Relaxed structures from a DFT study of F on O's site next to F on O's site in Si2N2O (Cmc21)

They can include metastable forms, forms that only their symmetry keeps from distorting, and reference structures, such as a clean host or a free molecule. Many lattices were held, and may come from another functional. Learned potentials proposed many of the starting structures, and made any amorphous part.

A supercell with the defect (2 F, 32 N, 14 O and 32 Si atoms), relaxed in r2SCAN:
80
Lattice="8.8847 5.501 0 4.4423 -8.2515 4.8559 4.4423 2.7505 -9.7118" pbc="T T T"
Si 5.751 3.548 -9.704
Si 7.299 -0.837 -7.294
Si 6.154 1.947 -7.297
Si 11.795 1.918 -7.285
Si 10.448 4.654 -7.307
O 8.859 4.348 -7.092
F 4.442 1.62 -7.026
N 6.895 0.667 -6.506
N 10.853 0.69 -6.529
N 6.365 3.433 -6.519
N 11.4 3.436 -6.535
N 15.234 3.45 -6.549
N 10.843 6.172 -6.53
F 8.591 -3.003 -5.394
Si 6.064 -1.954 -4.85
Si 11.701 -1.953 -4.851
Si 10.455 0.832 -4.863
Si 16.619 1.048 -4.935
Si 11.781 3.565 -4.856
Si 7.303 0.829 -4.83
Si 6.011 3.582 -4.829
Si 10.464 6.317 -4.844
O 13.291 -1.667 -4.576
O 8.876 1.182 -4.644
O 13.361 3.842 -4.589
N 11.223 -3.453 -4.102
N 6.511 -3.441 -4.088
N 6.94 -0.672 -4.092
N 10.809 -0.677 -4.104
N 15.871 -0.646 -4.142
N 6.356 2.065 -4.09
N 11.383 2.065 -4.102
N 10.851 4.811 -4.104
Si 6.046 -3.567 -2.459
Si 11.717 -3.567 -2.461
Si 16.011 -0.782 -2.492
Si 7.306 -0.817 -2.421
Si 10.45 -0.82 -2.43
Si 5.973 1.928 -2.409
Si 11.779 1.917 -2.437
Si 10.446 4.651 -2.432
O 8.879 -1.135 -2.16
O 4.402 1.572 -2.156
O 13.357 1.585 -2.217
O 8.887 4.245 -2.21
N 6.956 -4.819 -1.661
N 6.386 -2.065 -1.668
N 11.372 -2.071 -1.678
N 1.851 0.67 -1.664
N 6.926 0.694 -1.671
N 10.846 0.683 -1.676
N 11.413 3.433 -1.683
N 6.342 3.454 -1.683
Si 7.306 -4.679 0.024
Si 2.881 -1.926 -0.012
Si 6.019 -1.914 0.003
Si 11.753 -1.926 -0.003
Si 7.316 0.84 -0.003
Si 10.46 0.825 -0.005
Si 6.009 3.62 -0.003
O 8.88 -4.344 0.241
O 13.333 -1.609 0.218
O 8.89 1.167 0.233
O 4.446 -1.577 0.26
N 10.832 -0.683 0.749
N 6.392 2.084 0.746
N 11.386 2.07 0.745
N 6.939 -6.192 0.767
N 6.389 -3.428 0.753
N 11.388 -3.435 0.757
N 1.917 -0.706 0.756
N 6.96 -0.677 0.756
Si 6.018 -3.563 2.428
Si 11.769 -3.576 2.441
Si 10.501 -0.844 2.439
Si 7.264 -6.351 2.462
O 4.436 -3.804 2.633
O 8.921 -1.187 2.679
N 6.919 -4.821 3.18
N 11.504 -2.045 3.164

A supercell with the defect (2 F, 32 N, 14 O and 32 Si atoms), relaxed in HSE06:
80
Lattice="8.8847 5.501 0 4.4423 -8.2515 4.8559 4.4423 2.7505 -9.7118" pbc="T T T"
Si 5.751 3.549 -9.703
Si 7.298 -0.836 -7.293
Si 6.16 1.948 -7.296
Si 11.79 1.921 -7.283
Si 10.451 4.657 -7.305
O 8.861 4.365 -7.104
F 4.444 1.637 -7.042
N 6.89 0.665 -6.502
N 10.862 0.687 -6.524
N 6.379 3.43 -6.515
N 11.389 3.434 -6.529
N 15.242 3.448 -6.545
N 10.853 6.171 -6.527
F 8.588 -3.02 -5.398
Si 10.459 0.829 -4.86
Si 16.613 1.043 -4.934
Si 11.779 3.565 -4.854
Si 6.065 -1.956 -4.849
Si 11.703 -1.955 -4.849
Si 7.303 0.826 -4.828
Si 6.014 3.579 -4.828
Si 10.465 6.316 -4.843
O 13.295 -1.682 -4.584
O 8.878 1.159 -4.65
O 13.36 3.827 -4.598
N 6.519 -3.439 -4.083
N 11.216 -3.45 -4.098
N 6.927 -0.67 -4.088
N 10.824 -0.674 -4.098
N 15.865 -0.64 -4.14
N 6.371 2.068 -4.086
N 11.371 2.069 -4.098
N 10.863 4.816 -4.099
Si 6.047 -3.564 -2.457
Si 11.717 -3.565 -2.46
Si 16.008 -0.78 -2.492
Si 7.305 -0.816 -2.419
Si 10.453 -0.818 -2.429
Si 5.975 1.929 -2.409
Si 11.776 1.92 -2.435
Si 10.448 4.656 -2.431
O 8.88 -1.117 -2.172
O 4.403 1.587 -2.173
O 13.356 1.604 -2.227
O 8.886 4.265 -2.221
N 6.943 -4.822 -1.657
N 6.398 -2.069 -1.663
N 11.361 -2.075 -1.673
N 1.86 0.669 -1.658
N 6.914 0.69 -1.666
N 10.858 0.68 -1.671
N 6.353 3.45 -1.678
N 11.4 3.43 -1.678
Si 7.303 -4.681 0.026
Si 2.877 -1.927 -0.011
Si 6.021 -1.916 0.005
Si 11.75 -1.928 -0.002
Si 7.314 0.838 -0.001
Si 10.463 0.823 -0.003
Si 6.013 3.619 -0.001
O 8.88 -4.368 0.228
O 4.445 -1.596 0.249
O 13.332 -1.63 0.208
O 8.89 1.147 0.222
N 6.924 -6.188 0.772
N 6.401 -3.424 0.759
N 11.374 -3.431 0.762
N 1.928 -0.7 0.759
N 6.945 -0.672 0.761
N 10.844 -0.679 0.754
N 6.406 2.09 0.751
N 11.373 2.074 0.75
Si 6.02 -3.562 2.431
Si 11.765 -3.574 2.443
Si 10.501 -0.842 2.44
Si 7.262 -6.349 2.463
O 4.437 -3.795 2.622
O 8.919 -1.169 2.666
N 6.913 -4.823 3.185
N 11.49 -2.049 3.17

A supercell with the defect (2 F, 32 N, 14 O and 32 Si atoms), relaxed in PBEsol:
80
Lattice="8.8847 5.501 0 4.4423 -8.2515 4.8559 4.4423 2.7505 -9.7118" pbc="T T T"
Si 7.303 -0.84 -7.298
Si 6.144 1.945 -7.308
Si 11.802 1.918 -7.287
Si 10.44 4.649 -7.31
O 8.853 4.311 -7.086
F 4.433 1.578 -7.021
N 15.23 3.448 -6.555
N 6.901 0.669 -6.513
N 10.842 0.696 -6.537
N 6.338 3.437 -6.527
N 11.415 3.442 -6.542
N 10.824 6.174 -6.538
F 8.624 -3.022 -5.379
Si 10.158 -4.688 -4.855
Si 6.07 -1.953 -4.852
Si 11.695 -1.949 -4.852
Si 10.449 0.842 -4.866
Si 16.609 1.02 -4.925
Si 11.79 3.572 -4.858
Si 7.306 0.837 -4.833
Si 6.005 3.588 -4.83
Si 10.461 6.325 -4.844
O 13.283 -1.647 -4.55
O 8.875 1.225 -4.631
O 13.369 3.869 -4.571
N 15.874 -0.637 -4.156
N 11.215 -3.454 -4.111
N 6.506 -3.448 -4.096
N 6.962 -0.675 -4.1
N 10.788 -0.676 -4.112
N 6.334 2.061 -4.098
N 11.4 2.064 -4.11
N 10.839 4.81 -4.111
Si 6.045 -3.571 -2.46
Si 11.713 -3.574 -2.468
Si 16.014 -0.785 -2.497
Si 7.313 -0.822 -2.422
Si 10.446 -0.824 -2.431
Si 5.964 1.92 -2.411
Si 11.786 1.913 -2.438
Si 10.441 4.647 -2.433
O 13.361 1.548 -2.2
O 8.887 4.205 -2.19
O 8.881 -1.169 -2.132
O 4.4 1.533 -2.134
N 6.979 -4.814 -1.667
N 6.368 -2.06 -1.677
N 11.39 -2.068 -1.687
N 1.827 0.675 -1.672
N 6.944 0.699 -1.68
N 10.832 0.688 -1.683
N 11.434 3.439 -1.693
N 6.32 3.457 -1.693
Si 7.313 -4.671 0.025
Si 2.885 -1.913 -0.015
Si 6.014 -1.904 0.001
Si 11.76 -1.921 -0.006
Si 7.323 0.849 -0.005
Si 10.459 0.831 -0.006
Si 5.997 3.625 -0.007
O 13.335 -1.572 0.24
O 8.88 -4.3 0.269
O 4.446 -1.537 0.283
O 8.893 1.205 0.255
N 6.371 -3.427 0.744
N 11.41 -3.44 0.747
N 1.899 -0.701 0.74
N 6.977 -0.675 0.747
N 10.818 -0.686 0.742
N 6.38 2.088 0.737
N 11.405 2.07 0.736
N 6.96 -6.193 0.76
Si 6.017 -3.563 2.425
Si 11.774 -3.586 2.438
Si 10.502 -0.853 2.438
Si 7.265 -6.359 2.462
O 4.438 -3.828 2.657
O 8.924 -1.213 2.699
N 6.936 -4.817 3.171
N 11.513 -2.052 3.159

A supercell with the defect (2 F, 32 N, 14 O and 32 Si atoms), relaxed in RPBE:
80
Lattice="8.8847 5.501 0 4.4423 -8.2515 4.8559 4.4423 2.7505 -9.7118" pbc="T T T"
Si 7.309 -0.847 -7.304
Si 6.141 1.936 -7.309
Si 11.809 1.909 -7.289
Si 10.431 4.638 -7.312
O 8.85 4.258 -7.073
F 4.433 1.517 -7.004
N 11.437 3.447 -6.552
N 15.207 3.454 -6.564
N 6.931 0.673 -6.521
N 10.818 0.702 -6.547
N 6.311 3.44 -6.536
N 10.793 6.176 -6.544
F 8.624 -2.988 -5.328
Si 10.153 -4.69 -4.857
Si 6.061 -1.942 -4.854
Si 11.696 -1.942 -4.855
Si 10.444 0.852 -4.868
Si 16.612 1.027 -4.921
Si 11.793 3.583 -4.861
Si 7.313 0.847 -4.833
Si 6.002 3.597 -4.83
Si 10.453 6.335 -4.844
O 8.876 1.276 -4.613
O 13.365 3.93 -4.56
O 13.279 -1.6 -4.535
N 15.89 -0.646 -4.159
N 6.472 -3.456 -4.107
N 11.23 -3.459 -4.119
N 6.983 -0.676 -4.107
N 10.763 -0.678 -4.121
N 6.309 2.057 -4.107
N 11.428 2.06 -4.12
N 10.807 4.805 -4.122
Si 6.037 -3.579 -2.461
Si 11.716 -3.583 -2.47
Si 16.011 -0.793 -2.498
Si 7.319 -0.829 -2.423
Si 10.439 -0.833 -2.434
Si 5.961 1.913 -2.412
Si 11.792 1.904 -2.439
Si 10.435 4.637 -2.435
O 13.36 1.497 -2.179
O 8.887 4.16 -2.171
O 8.88 -1.222 -2.118
O 4.403 1.486 -2.113
N 7.006 -4.81 -1.677
N 6.342 -2.054 -1.688
N 11.415 -2.064 -1.697
N 1.809 0.676 -1.683
N 6.972 0.705 -1.689
N 10.804 0.693 -1.694
N 11.46 3.444 -1.703
N 6.297 3.464 -1.701
Si 7.324 -4.663 0.023
Si 2.895 -1.906 -0.018
Si 6.012 -1.896 -0.002
Si 11.765 -1.911 -0.008
Si 10.451 0.84 -0.009
Si 7.33 0.859 -0.006
Si 5.989 3.631 -0.009
O 8.884 -4.248 0.288
O 4.449 -1.49 0.298
O 13.333 -1.512 0.258
O 8.893 1.258 0.274
N 6.354 -3.43 0.732
N 11.44 -3.445 0.737
N 1.88 -0.712 0.735
N 7.006 -0.68 0.737
N 10.789 -0.691 0.733
N 6.353 2.081 0.728
N 11.428 2.065 0.723
N 6.99 -6.2 0.75
Si 6.016 -3.569 2.418
Si 11.781 -3.593 2.437
Si 10.496 -0.86 2.438
Si 7.274 -6.368 2.46
O 4.441 -3.871 2.649
O 8.924 -1.261 2.72
N 11.539 -2.045 3.149
N 6.961 -4.814 3.161
